Relaxed structures: SrAu5Zn

The outermost plane of Au on both faces of a (100) film of SrAu5Zn was replaced by Pd, Ag or Pt. The film has 21 atoms in its cell. They relaxed, at the in-plane lattice that an earlier step gave it.

A (100) film of SrAu5Zn, about 11 Å thick, relaxed in PBEsol:
21
Lattice="7.1071 0 0 0 5.2833 0 0 0 22.8915" pbc="T T F"
Au 2.172 0.055 6.613
Au 4.936 0.055 6.613
Sr 3.554 2.663 7.659
Au 0 1.303 7.925
Zn 0 3.981 8.049
Au 2.166 5.272 9.365
Au 4.941 5.272 9.365
Au 1.418 2.618 10.029
Au 5.689 2.618 10.029
Zn 3.554 1.284 11.446
Au 3.554 3.895 11.446
Sr 0 5.264 11.446
Au 1.418 2.618 12.863
Au 5.689 2.618 12.863
Au 2.166 5.272 13.526
Au 4.941 5.272 13.526
Zn 0 3.981 14.843
Au 0 1.303 14.967
Sr 3.554 2.663 15.233
Au 2.172 0.055 16.279
Au 4.936 0.055 16.279

A (100) film of SrAu5Zn, about 11 Å thick, relaxed in r2SCAN:
21
Lattice="7.1071 0 0 0 5.2833 0 0 0 22.8915" pbc="T T F"
Au 2.16 0.033 6.505
Au 4.947 0.033 6.505
Sr 3.554 2.645 7.564
Au 0 1.356 7.817
Zn 0 4.007 7.962
Au 2.153 5.259 9.3
Au 4.954 5.259 9.3
Au 1.427 2.607 10.007
Au 5.68 2.607 10.007
Zn 3.554 1.314 11.446
Au 3.554 3.945 11.446
Sr 0 5.247 11.446
Au 1.427 2.607 12.884
Au 5.68 2.607 12.884
Au 2.153 5.259 13.591
Au 4.954 5.259 13.591
Zn 0 4.007 14.929
Au 0 1.356 15.074
Sr 3.554 2.645 15.327
Au 2.16 0.033 16.386
Au 4.947 0.033 16.386

A (100) film of SrAu5Zn, about 11 Å thick, with Pd for the outermost Au, relaxed in PBEsol:
21
Lattice="7.1071 0 0 0 5.2833 0 0 0 22.6699" pbc="T T F"
Pd 2.072 5.19 6.637
Pd 5.035 5.19 6.637
Sr 3.554 2.592 7.481
Au 0 1.332 7.927
Zn 0 4.002 7.87
Au 2.205 0.03 9.227
Au 4.903 0.03 9.227
Au 1.433 2.682 9.923
Au 5.674 2.682 9.923
Sr 0 0.055 11.335
Zn 3.554 1.345 11.335
Au 3.554 3.976 11.335
Au 1.433 2.682 12.747
Au 5.674 2.682 12.747
Au 2.205 0.03 13.442
Au 4.903 0.03 13.442
Au 0 1.332 14.743
Zn 0 4.002 14.8
Sr 3.554 2.592 15.189
Pd 2.072 5.19 16.033
Pd 5.035 5.19 16.033

A (100) film of SrAu5Zn, about 11 Å thick, with Pd for the outermost Au, relaxed in r2SCAN:
21
Lattice="7.1071 0 0 0 5.2833 0 0 0 22.6699" pbc="T T F"
Pd 2.033 5.192 6.522
Pd 5.074 5.192 6.522
Sr 3.554 2.586 7.385
Au 0 1.387 7.837
Zn 0 4.023 7.785
Au 2.196 0.005 9.139
Au 4.911 0.005 9.139
Au 1.451 2.655 9.906
Au 5.656 2.655 9.906
Sr 0 0.029 11.335
Zn 3.554 1.372 11.335
Au 3.554 4.035 11.335
Au 1.451 2.655 12.764
Au 5.656 2.655 12.764
Au 2.196 0.005 13.531
Au 4.911 0.005 13.531
Au 0 1.387 14.833
Zn 0 4.023 14.885
Sr 3.554 2.586 15.284
Pd 2.033 5.192 16.148
Pd 5.074 5.192 16.148

A (100) film of SrAu5Zn, about 11 Å thick, with Ag for the outermost Au, relaxed in PBEsol:
21
Lattice="7.1071 0 0 0 5.2833 0 0 0 22.6699" pbc="T T F"
Ag 2.118 0.054 6.428
Ag 4.989 0.054 6.428
Sr 3.554 2.641 7.665
Au 0 1.324 7.793
Zn 0 3.972 7.995
Au 2.167 5.257 9.177
Au 4.941 5.257 9.177
Au 1.423 2.606 9.939
Au 5.684 2.606 9.939
Zn 3.554 1.34 11.335
Au 3.554 3.983 11.335
Sr 0 5.253 11.335
Au 1.423 2.606 12.731
Au 5.684 2.606 12.731
Au 2.167 5.257 13.493
Au 4.941 5.257 13.493
Zn 0 3.972 14.675
Au 0 1.324 14.877
Sr 3.554 2.641 15.005
Ag 2.118 0.054 16.242
Ag 4.989 0.054 16.242

A (100) film of SrAu5Zn, about 11 Å thick, with Ag for the outermost Au, relaxed in r2SCAN:
21
Lattice="7.1071 0 0 0 5.2833 0 0 0 22.6699" pbc="T T F"
Ag 2.112 0.033 6.291
Ag 4.995 0.033 6.291
Sr 3.554 2.621 7.573
Au 0 1.355 7.655
Zn 0 3.965 7.925
Au 2.146 5.234 9.084
Au 4.961 5.234 9.084
Au 1.436 2.587 9.923
Au 5.671 2.587 9.923
Zn 3.554 1.455 11.335
Au 3.554 4.129 11.335
Sr 0 5.232 11.335
Au 1.436 2.587 12.747
Au 5.671 2.587 12.747
Au 2.146 5.234 13.585
Au 4.961 5.234 13.585
Zn 0 3.965 14.745
Au 0 1.355 15.015
Sr 3.554 2.621 15.097
Ag 2.112 0.033 16.379
Ag 4.995 0.033 16.379

A (100) film of SrAu5Zn, about 11 Å thick, with Pt for the outermost Au, relaxed in PBEsol:
21
Lattice="7.1071 0 0 0 5.2833 0 0 0 22.6699" pbc="T T F"
Pt 2.2 5.195 6.7
Pt 4.907 5.195 6.7
Sr 3.554 2.58 7.433
Zn 0 3.993 7.657
Au 0 1.32 7.859
Au 2.192 0.044 9.297
Au 4.916 0.044 9.297
Au 1.41 2.69 9.903
Au 5.697 2.69 9.903
Sr 0 0.063 11.335
Zn 3.554 1.332 11.335
Au 3.554 3.937 11.335
Au 1.41 2.69 12.767
Au 5.697 2.69 12.767
Au 2.192 0.044 13.373
Au 4.916 0.044 13.373
Au 0 1.32 14.811
Zn 0 3.993 15.013
Sr 3.554 2.58 15.237
Pt 2.2 5.195 15.97
Pt 4.907 5.195 15.97

A (100) film of SrAu5Zn, about 11 Å thick, with Pt for the outermost Au, relaxed in r2SCAN:
21
Lattice="7.1071 0 0 0 5.2833 0 0 0 22.6699" pbc="T T F"
Pt 2.192 5.206 6.589
Pt 4.915 5.206 6.589
Sr 3.554 2.589 7.345
Zn 0 4.03 7.389
Au 0 1.39 7.752
Au 2.183 0.014 9.215
Au 4.924 0.014 9.215
Au 1.424 2.653 9.885
Au 5.683 2.653 9.885
Sr 0 0.025 11.335
Zn 3.554 1.331 11.335
Au 3.554 3.966 11.335
Au 1.424 2.653 12.785
Au 5.683 2.653 12.785
Au 2.183 0.014 13.454
Au 4.924 0.014 13.454
Au 0 1.39 14.918
Sr 3.554 2.589 15.325
Zn 0 4.03 15.281
Pt 2.192 5.206 16.081
Pt 4.915 5.206 16.081
